Relaxed point defects in Sc2Se2Te (R-3m)

Each is one defect in a periodic cell, named by the atoms that it adds and removes. Nearby atoms may have rearranged, and its site needn't be the most stable one. Unless it was free, the lattice is the bulk crystal's, which may come from another functional.

One Se vacancy (Sc20Se19Te10, charge +2), relaxed in r2SCAN+rVV10:
49
Lattice="9.9371 -3.4423 0 -3.9749 2.2949 -9.6297 0 13.7693 0" pbc="T T T"
Te 1.985 5.836 -9.609
Te -2.061 12.578 -9.591
Te -3.879 16.009 -9.61
Sc 5.994 1.151 -7.683
Sc 0.003 4.6 -7.655
Sc 3.978 4.583 -7.66
Sc -1.984 8.028 -7.67
Sc 0.002 11.449 -7.653
Sc 4.002 11.465 -7.653
Sc 2.022 1.132 -7.632
Sc 5.922 7.986 -7.588
Sc 1.977 8.073 -7.61
Sc -1.949 14.879 -7.589
Se 4.024 -0.012 -6.402
Se -1.969 3.43 -6.403
Se 1.989 3.429 -6.415
Se 5.955 3.42 -6.427
Se 3.936 6.849 -6.365
Se -0.005 6.878 -6.396
Se -1.978 10.307 -6.389
Se 5.968 10.312 -6.363
Se 2.004 10.364 -6.387
Se 0.039 13.736 -6.385
Se -0.006 2.27 -3.257
Se 4.029 2.315 -3.28
Se 7.921 2.303 -3.265
Se 1.952 5.738 -3.296
Se 5.958 5.775 -3.273
Se 0.006 9.177 -3.303
Se 3.951 9.213 -3.251
Se 7.945 9.236 -3.263
Se 2.026 12.605 -3.246
Sc 2.053 1.162 -2.017
Sc -0.011 4.583 -1.998
Sc 3.947 4.648 -2.031
Sc 7.962 4.638 -2.028
Sc 1.958 7.989 -2.01
Sc 5.95 8.044 -1.995
Sc -0.027 11.44 -2.044
Sc 8.228 -2.44 -1.798
Sc 5.974 1.468 -1.818
Sc 3.718 11.311 -1.797
Te 4.032 -0.026 -0.091
Te 7.91 -0.025 -0.099
Te 5.973 10.374 -0.085
Te 2.001 3.438 -0.033
Te 9.921 3.439 -0.018
Te 3.974 6.895 -0.023
Te 7.954 6.897 -0.014

One Se vacancy (Sc20Se19Te10, charge +1, atomic moments summing to 0.5 μB), relaxed in r2SCAN+rVV10:
49
Lattice="9.9371 -3.4423 0 -3.9749 2.2949 -9.6297 0 13.7693 0" pbc="T T T"
Sc 5.982 1.154 -7.678
Sc 0 4.583 -7.659
Sc 3.982 4.581 -7.665
Sc -1.982 8.025 -7.672
Sc 0.014 11.461 -7.658
Sc 3.989 11.464 -7.656
Sc 2.01 1.132 -7.632
Sc 1.989 8.041 -7.632
Sc 5.946 8.006 -7.63
Sc -1.967 14.903 -7.611
Se 4.014 -0.015 -6.395
Se -1.98 3.442 -6.39
Se 1.992 3.432 -6.407
Se 5.966 3.429 -6.415
Se -0.001 6.873 -6.404
Se 3.963 6.86 -6.38
Se -1.978 10.31 -6.404
Se 2.001 10.33 -6.389
Se 5.965 10.31 -6.378
Se 0.02 13.745 -6.383
Se 4.018 2.29 -3.263
Se 1.967 5.741 -3.279
Se 5.962 5.768 -3.263
Se 0.004 9.186 -3.28
Se 7.939 9.241 -3.257
Se -0.025 2.281 -3.242
Se 7.911 2.279 -3.243
Se 3.974 9.23 -3.238
Se 2.036 12.613 -3.243
Sc 2.022 1.156 -2.008
Sc -0.009 4.586 -1.992
Sc 3.961 4.619 -2.022
Sc 7.955 4.614 -2.015
Sc 1.976 8.013 -2.006
Sc 5.961 8.049 -1.988
Sc -0.015 11.469 -2.031
Sc 8.06 -2.351 -1.856
Sc 5.959 1.271 -1.864
Sc 3.882 11.416 -1.858
Te 3.99 -0.01 -0.022
Te 7.936 -0.009 -0.03
Te 1.998 3.438 -0.029
Te 5.961 3.473 -0.014
Te -0.004 6.885 -0.02
Te 3.979 6.891 -0.023
Te 7.956 6.89 -0.019
Te 1.969 10.319 -0.003
Te 5.973 10.342 -0.02
Te 0.037 13.748 -0.011

One Te vacancy (Sc20Se20Te9, charge +2), relaxed in r2SCAN+rVV10:
49
Lattice="9.9371 -3.4423 0 -3.9749 2.2949 -9.6297 0 13.7693 0" pbc="T T T"
Te 1.984 5.734 -9.628
Sc 2.025 1.15 -7.666
Sc -1.969 8.057 -7.659
Sc -0.012 11.442 -7.671
Sc -0.001 4.565 -7.637
Sc 3.963 4.625 -7.646
Sc 1.975 7.986 -7.643
Sc 5.954 8.021 -7.643
Sc 5.978 1.319 -7.532
Sc 3.831 11.372 -7.528
Sc -1.829 14.815 -7.523
Se 4.033 -0.033 -6.467
Se -2.035 3.393 -6.442
Se 1.996 3.421 -6.393
Se -0.014 6.855 -6.395
Se 3.97 6.888 -6.368
Se -1.983 10.333 -6.384
Se 5.966 10.362 -6.445
Se 5.971 3.542 -6.325
Se 1.901 10.253 -6.317
Se 0.106 13.696 -6.326
Se 5.857 -1.077 -3.307
Se 7.947 2.285 -3.251
Se 4.061 2.365 -3.317
Se 1.993 5.73 -3.265
Se -0.008 9.077 -3.31
Se -0.003 2.257 -3.188
Se 5.977 5.765 -3.239
Se 3.968 9.197 -3.241
Se 7.998 9.225 -3.192
Se 1.932 12.651 -3.167
Sc 7.793 -2.198 -2.111
Sc 2.132 1.245 -2.105
Sc -0.015 11.301 -2.102
Sc 5.976 1.177 -1.964
Sc 0.01 4.597 -1.991
Sc 3.989 4.633 -1.991
Sc 7.932 4.561 -1.977
Sc 2 7.994 -1.988
Sc 5.964 8.054 -1.995
Sc 3.939 11.468 -1.967
Te 7.989 -0.073 -0.003
Te 3.877 -0.01 -0.004
Te 1.944 3.367 -0.003
Te 0 6.883 -0.002
Te 3.979 6.885 -0.006
Te 7.997 6.956 -0.002
Te 6.061 10.334 0
Te 1.949 10.397 -0.002

One Te vacancy (Sc20Se20Te9, charge +1, atomic moments summing to 0.4 μB), relaxed in r2SCAN+rVV10:
49
Lattice="9.9371 -3.4423 0 -3.9749 2.2949 -9.6297 0 13.7693 0" pbc="T T T"
Sc 2.005 1.147 -7.662
Sc 3.975 4.599 -7.656
Sc -1.974 8.035 -7.658
Sc 0.002 11.455 -7.669
Sc 5.971 1.226 -7.608
Sc -0.004 4.57 -7.638
Sc 1.988 8.004 -7.646
Sc 5.963 8.024 -7.644
Sc 3.906 11.421 -7.602
Sc -1.904 14.861 -7.596
Se 4.007 -0.022 -6.444
Se -2.017 3.406 -6.424
Se 1.995 3.427 -6.395
Se 5.969 3.47 -6.367
Se -0.002 6.863 -6.392
Se 3.978 6.874 -6.382
Se -1.979 10.321 -6.394
Se 1.958 10.29 -6.359
Se 5.966 10.342 -6.428
Se 0.045 13.727 -6.364
Se 5.918 -1.109 -3.27
Se 4.005 2.329 -3.275
Se 1.985 5.744 -3.252
Se -0.006 9.149 -3.268
Se -0.002 2.277 -3.207
Se 7.943 2.298 -3.24
Se 5.965 5.756 -3.241
Se 3.969 9.192 -3.239
Se 7.98 9.212 -3.211
Se 1.957 12.64 -3.19
Sc 7.867 -2.242 -2.039
Sc 2.057 1.198 -2.033
Sc 5.962 1.164 -1.966
Sc 0 4.594 -1.989
Sc 3.975 4.615 -1.987
Sc 7.937 4.584 -1.976
Sc 1.988 8.019 -1.979
Sc 5.968 8.049 -1.994
Sc -0.008 11.393 -2.027
Sc 3.959 11.471 -1.972
Te 7.975 -0.063 -0.003
Te 3.905 -0.008 0
Te 1.957 3.389 -0.003
Te 5.963 3.437 -0.001
Te 0 6.883 -0.002
Te 3.975 6.887 -0.004
Te 7.983 6.934 -0.001
Te 6.035 10.333 -0.004
Te 1.963 10.386 -0.001

One Sc vacancy (Sc19Se20Te10, charge -3), relaxed in r2SCAN+rVV10:
49
Lattice="9.9371 -3.4423 0 -3.9749 2.2949 -9.6297 0 13.7693 0" pbc="T T T"
Sc -2.003 8.007 -7.691
Sc 1.989 8.048 -7.662
Sc 5.963 8.029 -7.669
Sc 5.906 1.081 -7.622
Sc 0.079 4.524 -7.632
Sc 3.906 4.525 -7.635
Sc 0.01 11.558 -7.631
Sc 3.98 11.562 -7.629
Sc -1.891 14.871 -7.607
Se 4.043 -0.047 -6.387
Se -1.956 3.427 -6.4
Se 5.972 3.427 -6.412
Se 2 3.498 -6.396
Se -0.005 6.896 -6.43
Se 3.974 6.891 -6.424
Se -2.002 10.288 -6.432
Se 1.986 10.315 -6.404
Se 5.962 10.293 -6.423
Se -0.037 13.715 -6.382
Se 5.969 -1.139 -3.23
Se -0.005 2.279 -3.224
Se 3.998 2.31 -3.245
Se 7.93 2.31 -3.235
Se 1.967 5.751 -3.232
Se 5.949 5.775 -3.229
Se -0.01 9.199 -3.248
Se 3.954 9.211 -3.233
Se 7.949 9.207 -3.235
Se 1.998 12.611 -3.241
Sc 2.027 1.133 -1.973
Sc -0.043 4.551 -1.953
Sc 3.954 4.596 -1.984
Sc 7.93 4.604 -1.988
Sc 1.974 8.034 -1.976
Sc -0.004 11.5 -1.984
Sc 7.94 -2.278 -1.91
Sc 5.962 1.123 -1.921
Sc 5.951 8.102 -1.95
Sc 4.004 11.503 -1.919
Te 3.964 0.01 -0.039
Te 7.964 0.006 -0.025
Te 1.996 3.436 -0.017
Te 5.968 3.468 -0.022
Te 9.925 3.451 -0.024
Te 3.967 6.889 -0.019
Te 7.952 6.888 -0.02
Te 1.975 10.326 -0.021
Te 5.958 10.325 -0.019
Te 0.02 13.752 -0.01

One interstitial Se atom (Sc20Se21Te10, charge -2), loosely relaxed in r2SCAN+rVV10:
51
Lattice="9.9371 -3.4423 0 -3.9749 2.2949 -9.6297 0 13.7693 0" pbc="T T T"
Te -3.939 2.283 -9.619
Te 3.974 9.134 -9.572
Te -0.011 9.154 -9.616
Te -1.965 12.611 -9.561
Sc 2.154 1.297 -7.873
Sc -1.972 7.785 -7.841
Sc 3.709 11.596 -7.811
Sc 6.018 1.067 -7.696
Sc 0.036 4.516 -7.713
Sc 4.049 4.644 -7.664
Sc 1.994 8.032 -7.621
Sc 6.091 8.129 -7.346
Sc -0.213 11.566 -7.334
Sc -2.012 14.736 -7.348
Se 3.986 0.07 -6.474
Se 5.961 3.34 -6.457
Se 2.064 3.503 -6.45
Se 5.5 10.588 -6.452
Se -1.94 3.445 -6.383
Se 0.022 6.772 -6.45
Se -2.027 9.796 -6.427
Se 1.902 10.312 -6.384
Se 0.412 14.053 -6.448
Se 3.962 6.872 -6.343
Se -2.028 12.624 -5.824
Se -0.034 2.3 -3.263
Se 3.977 2.322 -3.289
Se 7.939 2.338 -3.287
Se 2.02 5.778 -3.26
Se 1.937 12.576 -3.256
Se 5.992 -1.133 -3.244
Se 5.973 5.767 -3.239
Se 0.022 9.206 -3.198
Se 3.983 9.159 -3.215
Se 7.964 9.174 -2.866
Sc 1.973 1.121 -2.066
Sc 0.01 4.636 -2.062
Sc 5.947 1.164 -2.007
Sc 3.993 4.608 -1.988
Sc 7.959 4.605 -1.979
Sc 3.973 11.491 -2.039
Sc 1.998 8.039 -1.932
Sc 5.921 7.987 -1.852
Sc 7.959 -2.243 -1.847
Sc 0.04 11.434 -1.814
Te 3.96 0.005 -0.085
Te 8.051 0.11 -0.093
Te 2.012 3.336 -0.125
Te 5.836 10.398 -0.059
Te 5.978 3.447 -0.033
Te 0.013 6.899 -0.035

One interstitial Se atom (Sc20Se21Te10, charge -1, atomic moments summing to 0.8 μB), loosely relaxed in r2SCAN+rVV10:
51
Lattice="9.9371 -3.4423 0 -3.9749 2.2949 -9.6297 0 13.7693 0" pbc="T T T"
Te -3.92 2.289 -9.61
Te 3.971 9.148 -9.587
Te 0.001 9.18 -9.617
Te -1.956 12.61 -9.582
Sc 2.119 1.269 -7.811
Sc -1.964 7.819 -7.841
Sc 3.768 11.586 -7.829
Sc 6.013 1.082 -7.668
Sc 0.035 4.527 -7.701
Sc 4.03 4.626 -7.648
Sc 1.985 8.032 -7.623
Sc 5.998 8.062 -7.517
Sc -0.177 11.561 -7.4
Sc -1.997 14.759 -7.434
Se 3.981 0.048 -6.456
Se -1.938 3.419 -6.385
Se 5.985 3.373 -6.445
Se 2.047 3.486 -6.421
Se 0.015 6.791 -6.438
Se -1.951 9.846 -6.376
Se 1.934 10.339 -6.406
Se 5.585 10.614 -6.398
Se 0.326 13.994 -6.401
Se 3.956 6.873 -6.341
Se -2.272 12.474 -5.891
Se -0.024 2.305 -3.252
Se 3.986 2.322 -3.277
Se 7.948 2.33 -3.279
Se 2.014 5.768 -3.252
Se 1.958 12.587 -3.26
Se 5.998 -1.126 -3.228
Se 5.975 5.773 -3.241
Se 0.025 9.209 -3.201
Se 3.991 9.173 -3.231
Se 7.985 9.207 -2.889
Sc 1.985 1.126 -2.059
Sc 5.958 1.173 -1.992
Sc 0.007 4.624 -2.04
Sc 3.997 4.608 -1.985
Sc 7.958 4.601 -1.987
Sc 2.005 8.036 -1.955
Sc 3.98 11.496 -2.032
Sc 5.926 8.009 -1.885
Sc 7.967 -2.22 -1.843
Sc 0.053 11.448 -1.836
Te 3.962 -0.002 -0.057
Te 8.034 0.096 -0.054
Te 2.012 3.353 -0.099
Te 5.982 3.453 -0.02
Te 0.012 6.903 -0.022
Te 5.853 10.392 -0.035

One interstitial Te atom (Sc20Se20Te11, charge -2), loosely relaxed in r2SCAN+rVV10:
51
Lattice="9.9371 -3.4423 0 -3.9749 2.2949 -9.6297 0 13.7693 0" pbc="T T T"
Te -3.917 9.102 -9.58
Te 2.913 7.606 -8.06
Sc 5.949 1.14 -7.841
Sc 1.994 1.151 -7.774
Sc 0.001 11.425 -7.751
Sc -2.012 14.876 -7.785
Sc -0.036 4.56 -7.669
Sc 3.907 11.377 -7.712
Sc 3.86 4.853 -7.598
Sc -1.93 8.013 -7.607
Sc 5.708 7.959 -7.614
Se 3.983 -0.032 -6.556
Se -2.058 3.382 -6.508
Se 5.932 3.379 -6.55
Se -1.963 10.34 -6.472
Se 5.934 10.319 -6.473
Se -0.001 13.778 -6.526
Se 1.951 3.41 -6.449
Se -0.101 6.75 -6.299
Se 1.92 10.473 -6.293
Se 4.553 6.48 -5.664
Sc 2.242 7.846 -5.349
Se 5.957 -1.297 -3.41
Se 0.011 2.365 -3.35
Se 3.943 2.372 -3.41
Se 7.934 9.232 -3.431
Se 2.187 12.772 -3.445
Se 1.987 5.812 -3.27
Se 0.094 9.039 -3.321
Se 3.933 9.127 -3.319
Se 7.976 2.424 -3.228
Se 6.123 5.669 -3.072
Sc 0.149 11.525 -2.45
Sc 5.952 1.065 -2.307
Sc 7.99 -2.289 -2.081
Sc 2.007 1.221 -2.067
Sc -0.08 4.617 -2.022
Sc 4.031 4.596 -1.986
Sc 6.035 8.01 -2.007
Sc 3.966 11.478 -2.041
Sc 2.01 8.048 -1.824
Sc 7.874 4.602 -1.505
Te 8.369 7.241 -0.396
Te 5.796 2.98 -0.251
Te 0.054 0.02 -0.176
Te 3.959 -0.051 -0.121
Te 7.916 -0.015 -0.128
Te 2.012 3.49 -0.087
Te 1.989 10.346 -0.089
Te 5.992 10.319 -0.11
Te 4.032 6.872 -0.044

One interstitial Sc atom (Sc21Se20Te10, charge +3), relaxed in r2SCAN+rVV10:
51
Lattice="9.9371 -3.4423 0 -3.9749 2.2949 -9.6297 0 13.7693 0" pbc="T T T"
Te -0.083 9.172 -9.551
Te 1.984 12.704 -9.579
Sc 6.012 7.996 -8.046
Sc 3.989 4.515 -7.658
Sc 0.008 4.582 -7.652
Sc -1.914 14.94 -7.69
Sc 5.961 1.1 -7.64
Sc 2.009 1.179 -7.576
Sc -2.019 7.918 -7.608
Sc 1.945 8.048 -7.641
Sc 0.043 11.525 -7.621
Sc 3.943 11.492 -7.638
Se 4.088 6.922 -6.46
Se 5.995 10.19 -6.471
Se -1.972 3.405 -6.393
Se 2.003 3.477 -6.356
Se 0.009 6.87 -6.362
Se -2.07 10.345 -6.424
Se 1.984 10.318 -6.363
Se -0.003 13.774 -6.351
Se 3.984 -0.036 -6.35
Se 5.939 3.39 -6.35
Sc 5.963 8.024 -4.821
Se 5.99 -1.105 -3.29
Se -0.014 2.257 -3.279
Se 7.939 2.324 -3.284
Se 1.992 5.73 -3.288
Se 0.005 9.186 -3.273
Se 1.979 12.629 -3.276
Se 3.961 2.323 -3.244
Se 5.929 5.866 -3.167
Se 7.833 9.136 -3.179
Se 4.062 9.157 -3.217
Sc -0.017 4.555 -2.06
Sc 7.94 -2.23 -1.98
Sc 1.978 1.146 -1.985
Sc 5.963 1.182 -1.996
Sc 7.982 4.565 -1.998
Sc 1.947 7.979 -2.019
Sc 0.04 11.456 -1.995
Sc 4.009 11.584 -2.03
Sc 3.898 4.558 -1.949
Sc 5.909 8.063 -1.592
Te 0.009 6.801 -0.059
Te 2.067 10.329 -0.086
Te 3.995 0.01 -0.007
Te 7.952 -0.004 -0.005
Te 1.965 3.426 0.001
Te 5.981 3.477 -0.002
Te 7.95 6.881 -0.004
Te 9.921 10.289 -0.006

One interstitial Sc atom (Sc21Se20Te10, charge +2, atomic moments summing to 0.7 μB), relaxed in r2SCAN+rVV10:
51
Lattice="9.9371 -3.4423 0 -3.9749 2.2949 -9.6297 0 13.7693 0" pbc="T T T"
Te -0.065 9.174 -9.566
Te 1.987 12.682 -9.591
Sc 5.997 8.007 -7.941
Sc 3.99 4.531 -7.662
Sc 0.011 4.582 -7.658
Sc 1.954 8.05 -7.651
Sc 3.95 11.483 -7.652
Sc -1.927 14.921 -7.69
Sc 5.963 1.107 -7.645
Sc 2.006 1.162 -7.605
Sc -2.008 7.945 -7.63
Sc 0.039 11.508 -7.641
Se 3.984 -0.031 -6.364
Se -1.971 3.408 -6.405
Se 5.947 3.4 -6.365
Se 2.001 3.457 -6.374
Se 0.005 6.867 -6.376
Se 4.044 6.9 -6.436
Se 5.989 10.243 -6.439
Se -2.035 10.332 -6.421
Se 1.988 10.319 -6.372
Se -0.002 13.767 -6.365
Sc 5.963 8.026 -4.82
Se 5.98 -1.114 -3.272
Se -0.013 2.276 -3.26
Se 7.939 2.319 -3.273
Se 1.991 5.737 -3.274
Se 0 9.185 -3.261
Se 1.982 12.633 -3.262
Se 3.96 2.32 -3.233
Se 5.935 5.813 -3.197
Se 4.025 9.168 -3.22
Se 7.88 9.158 -3.205
Sc 7.937 -2.246 -1.975
Sc 1.976 1.148 -1.978
Sc 5.962 1.179 -1.991
Sc -0.016 4.573 -2.033
Sc 7.976 4.573 -1.985
Sc 1.952 7.995 -1.996
Sc 0.033 11.455 -1.984
Sc 3.996 11.554 -2.01
Sc 3.912 4.577 -1.948
Sc 5.928 8.053 -1.698
Te 2.052 10.327 -0.073
Te 3.993 0.011 -0.007
Te 7.952 -0.004 -0.005
Te 1.966 3.424 0
Te 5.979 3.472 -0.001
Te 0.004 6.822 -0.048
Te 7.95 6.88 -0.005
Te 9.923 10.295 -0.005

Se in place of one Sc atom (Sc19Se21Te10, charge +1), loosely relaxed in r2SCAN+rVV10:
50
Lattice="9.9371 -3.4423 0 -3.9749 2.2949 -9.6297 0 13.7693 0" pbc="T T T"
Te 0.003 2.287 -9.621
Te 1.984 5.724 -9.624
Te -3.958 9.175 -9.62
Te 0.006 9.156 -9.629
Te 3.975 9.156 -9.615
Te -1.985 12.608 -9.615
Te 1.996 12.618 -9.624
Sc 5.958 1.182 -7.706
Sc -0.05 4.57 -7.687
Sc 4.02 4.57 -7.706
Sc 0.045 11.419 -7.701
Sc 3.956 11.412 -7.69
Sc -2.019 14.949 -7.71
Sc -1.962 8.025 -7.628
Sc 2.001 7.979 -7.642
Sc 5.983 8.022 -7.63
Se 1.973 1.136 -7.535
Se -2.044 3.437 -6.402
Se 5.968 3.428 -6.392
Se 0.015 6.816 -6.374
Se 3.986 6.813 -6.382
Se -1.935 10.342 -6.377
Se 1.999 10.284 -6.388
Se 5.975 10.348 -6.388
Se 0.08 13.803 -6.356
Se 3.87 0.026 -6.348
Se 1.978 3.321 -6.342
Se 5.938 -1.136 -3.281
Se 1.993 5.739 -3.259
Se -0.021 2.311 -3.241
Se 3.962 2.286 -3.236
Se 7.942 2.296 -3.242
Se 5.969 5.733 -3.249
Se 0.002 9.178 -3.242
Se 3.984 9.189 -3.237
Se 7.947 9.177 -3.242
Se 1.981 12.623 -3.228
Sc 7.918 -2.288 -1.996
Sc 1.961 1.146 -1.983
Sc 5.954 1.14 -1.985
Sc -0.002 4.601 -1.992
Sc 3.981 4.584 -2.002
Sc 7.948 4.581 -1.986
Sc 1.993 8.035 -1.993
Sc 5.961 8.021 -1.987
Sc -0.002 11.461 -1.98
Sc 3.974 11.477 -1.976
Te 7.939 -0.015 -0.008
Te 1.983 3.44 0.001
Te 9.924 10.323 -0.006

Se in place of one Sc atom (Sc19Se21Te10, charge -1), relaxed in r2SCAN+rVV10:
50
Lattice="9.9371 -3.4423 0 -3.9749 2.2949 -9.6297 0 13.7693 0" pbc="T T T"
Sc 5.967 1.159 -7.728
Sc -0.004 4.57 -7.729
Sc 4.006 4.585 -7.743
Sc -1.986 8.019 -7.701
Sc 1.998 8.015 -7.69
Sc 5.976 8.033 -7.676
Sc 0.018 11.448 -7.737
Sc 3.949 11.454 -7.742
Sc -1.983 14.925 -7.719
Se 1.987 1.156 -6.489
Se -1.985 3.443 -6.442
Se 5.967 3.434 -6.432
Se 0.002 6.867 -6.445
Se 3.985 6.87 -6.432
Se -1.975 10.304 -6.436
Se 1.987 10.301 -6.432
Se 5.954 10.341 -6.445
Se 4.166 -0.13 -6.285
Se 2.015 3.695 -6.28
Se -0.216 13.614 -6.291
Se 3.997 2.308 -3.261
Se 7.924 2.306 -3.262
Se 5.956 5.782 -3.261
Se -0.011 9.196 -3.281
Se 3.966 9.22 -3.255
Se 2 12.604 -3.259
Se 5.97 -1.141 -3.242
Se -0.006 2.288 -3.243
Se 1.96 5.763 -3.245
Se 7.932 9.202 -3.237
Sc 2.022 1.128 -2.003
Sc -0.05 4.566 -1.985
Sc 3.968 4.608 -2.035
Sc 7.931 4.6 -2.027
Sc 1.981 8.055 -2.015
Sc 5.943 8.093 -1.965
Sc -0.005 11.488 -2.017
Sc 7.938 -2.274 -1.944
Sc 5.96 1.127 -1.948
Sc 3.997 11.499 -1.94
Te 3.962 0.012 -0.034
Te 7.957 0.003 -0.02
Te 1.996 3.451 -0.044
Te 5.962 3.46 -0.045
Te 0.011 6.903 -0.04
Te 3.964 6.87 -0.037
Te 7.956 6.872 -0.036
Te 1.97 10.325 -0.032
Te 5.962 10.331 -0.015
Te 0.002 13.763 -0.034

Se in place of one Sc atom (Sc19Se21Te10, charge -3), relaxed in r2SCAN+rVV10:
50
Lattice="9.9371 -3.4423 0 -3.9749 2.2949 -9.6297 0 13.7693 0" pbc="T T T"
Sc 5.954 1.032 -7.672
Sc -2.044 7.959 -7.73
Sc 1.987 8.011 -7.671
Sc 5.966 7.98 -7.718
Sc 0.004 11.478 -7.668
Sc 3.985 11.506 -7.694
Sc 0.181 4.393 -7.581
Sc 3.807 4.39 -7.554
Sc -1.909 14.821 -7.637
Se 1.998 2.477 -7.183
Se -0.043 6.882 -6.491
Se 3.996 6.884 -6.46
Se -2.016 10.234 -6.463
Se 5.954 10.247 -6.468
Se 4.146 -0.145 -6.401
Se -1.927 3.369 -6.424
Se 5.947 3.352 -6.422
Se 1.997 10.288 -6.431
Se -0.123 13.597 -6.379
Se 1.985 4.212 -5.615
Se 5.969 -1.179 -3.289
Se -0.032 2.246 -3.295
Se 4.01 2.302 -3.264
Se 7.944 2.288 -3.282
Se -0.012 9.165 -3.257
Se 3.945 9.18 -3.253
Se 7.925 9.161 -3.267
Se 1.972 12.565 -3.308
Se 5.945 5.72 -3.219
Se 2.022 5.828 -3.124
Sc 1.993 1.103 -2.07
Sc 7.926 -2.32 -1.954
Sc 5.977 1.077 -1.982
Sc -0.013 4.527 -2.023
Sc 7.944 4.56 -1.993
Sc 5.934 8.067 -1.964
Sc -0.021 11.475 -2.015
Sc 3.996 11.482 -1.978
Sc 3.984 4.55 -1.926
Sc 1.969 8.104 -1.902
Te 3.88 -0.003 -0.169
Te 8.051 -0.026 -0.144
Te 7.943 6.85 -0.053
Te 0.016 13.722 -0.063
Te 2.005 3.383 -0.044
Te 5.981 3.381 -0.002
Te 9.897 3.397 -0.033
Te 3.964 6.851 -0.021
Te 1.976 10.332 -0.036
Te 5.948 10.316 -0.043

Se in place of one Sc atom (Sc19Se21Te10, charge -2, atomic moments summing to 0.7 μB), loosely relaxed in r2SCAN+rVV10:
50
Lattice="9.9371 -3.4423 0 -3.9749 2.2949 -9.6297 0 13.7693 0" pbc="T T T"
Te 2.008 5.663 -9.625
Sc 5.973 1.046 -7.669
Sc -2.032 7.972 -7.72
Sc 1.987 8.011 -7.668
Sc 5.967 7.989 -7.712
Sc 0.008 11.482 -7.663
Sc 3.989 11.495 -7.686
Sc 0.16 4.384 -7.588
Sc 3.853 4.394 -7.567
Sc -1.913 14.824 -7.625
Se 2.031 2.432 -7.158
Se -0.039 6.868 -6.492
Se 3.997 6.88 -6.457
Se -2.01 10.251 -6.455
Se 4.128 -0.123 -6.396
Se -1.931 3.366 -6.404
Se 5.963 3.357 -6.413
Se 1.998 10.288 -6.428
Se 5.947 10.256 -6.447
Se -0.099 13.617 -6.376
Se 1.993 4.211 -5.65
Se 5.957 -1.177 -3.295
Se -0.034 2.252 -3.301
Se 3.998 2.293 -3.262
Se 7.938 2.285 -3.284
Se -0.014 9.158 -3.262
Se 3.939 9.179 -3.259
Se 7.924 9.159 -3.275
Se 1.972 12.58 -3.303
Se 5.94 5.717 -3.224
Se 2.014 5.801 -3.148
Sc 1.971 1.113 -2.072
Sc 7.911 -2.329 -1.972
Sc 5.972 1.085 -1.997
Sc -0.029 4.531 -2.022
Sc 7.939 4.565 -1.997
Sc 5.93 8.065 -1.974
Sc -0.025 11.467 -2.023
Sc 3.982 11.473 -1.986
Sc 3.985 4.547 -1.934
Sc 1.969 8.091 -1.915
Te 3.89 0.001 -0.128
Te 8.046 -0.037 -0.14
Te 0.022 13.721 -0.059
Te 2.004 3.384 -0.039
Te 9.9 3.398 -0.033
Te 3.966 6.858 -0.024
Te 7.94 6.859 -0.047
Te 1.972 10.332 -0.04
Te 5.948 10.332 -0.046

Te in place of one Sc atom (Sc19Se20Te11, charge +1), relaxed in r2SCAN+rVV10:
50
Lattice="9.9371 -3.4423 0 -3.9749 2.2949 -9.6297 0 13.7693 0" pbc="T T T"
Te 1.987 5.732 -9.627
Te -1.982 12.628 -9.621
Sc 5.984 1.179 -7.7
Sc -0.043 4.605 -7.687
Sc 4.024 4.604 -7.698
Sc 1.997 7.999 -7.652
Sc 0.017 11.417 -7.694
Sc 3.964 11.411 -7.693
Sc -2.03 14.947 -7.701
Sc -1.973 8.033 -7.644
Sc 5.978 8.03 -7.648
Te 1.984 1.149 -7.493
Se -2.013 3.442 -6.402
Se 5.965 3.433 -6.399
Se 3.986 6.848 -6.388
Se 0.007 6.852 -6.384
Se -1.96 10.334 -6.381
Se 1.992 10.301 -6.396
Se 5.967 10.341 -6.391
Se 3.992 -0.036 -6.28
Se 1.984 3.474 -6.27
Se -0.037 13.74 -6.284
Se 5.951 -1.127 -3.266
Se 5.968 5.736 -3.26
Se 2 5.763 -3.259
Se -0.024 2.328 -3.239
Se 3.965 2.298 -3.237
Se 7.94 2.308 -3.249
Se 0.002 9.192 -3.249
Se 3.984 9.209 -3.247
Se 7.943 9.19 -3.241
Se 1.978 12.636 -3.231
Sc 7.925 -2.281 -1.989
Sc 1.958 1.163 -1.991
Sc 5.958 1.152 -1.984
Sc 0.008 4.63 -2.003
Sc 3.983 4.597 -2.002
Sc 7.951 4.592 -1.992
Sc 5.955 8.02 -2.003
Sc 1.997 8.058 -1.995
Sc -0.006 11.472 -1.983
Sc 3.974 11.493 -1.98
Te 3.95 0.024 -0.007
Te 7.97 0.015 -0.018
Te 1.986 3.458 -0.011
Te 0.018 6.899 -0.002
Te 3.978 6.87 -0.009
Te 7.949 6.869 0.001
Te 5.961 10.301 -0.008
Te 9.919 10.331 -0.007
